Relaxed surfaces of Ti2GaB2 (P-6m2)

Miller indices refer to the conventional cell with roughly a = 3.1 Å, c = 7.4 Å. A slab's termination, or an adsorbate's site, needn't be the most stable one. Unless it was free, the lattice is the bulk crystal's, which may come from another functional.

A (11-20) slab (14 B, 7 Ga and 14 Ti atoms), relaxed in r2SCAN:
35
Lattice="5.2247 0 0 0 7.5105 0 0 0 23.7495" pbc="T T F"
Ti 4.323 2.313 7.339
B 0.856 3.755 7.348
Ti 4.323 5.198 7.339
B 2.579 3.755 7.357
Ga 2.956 0 7.839
Ga 0.159 0 8.81
Ti 1.728 2.23 8.827
Ti 1.728 5.281 8.827
B 3.464 3.755 8.855
B 5.197 3.755 8.851
Ti 4.318 2.18 10.358
B 0.838 3.755 10.361
B 2.585 3.755 10.362
Ti 4.318 5.331 10.358
Ga 2.529 0 10.481
Ga 5.174 0 11.875
Ti 1.699 2.213 11.875
B 3.455 3.755 11.875
B 5.19 3.755 11.875
Ti 1.699 5.298 11.875
Ga 2.529 0 13.268
Ti 4.318 2.18 13.392
B 0.838 3.755 13.388
B 2.585 3.755 13.387
Ti 4.318 5.331 13.392
Ga 0.159 0 14.939
Ti 1.728 2.23 14.923
B 3.464 3.755 14.895
B 5.197 3.755 14.899
Ti 1.728 5.281 14.923
Ga 2.956 0 15.911
Ti 4.323 2.313 16.411
B 0.856 3.755 16.401
B 2.579 3.755 16.393
Ti 4.323 5.198 16.411
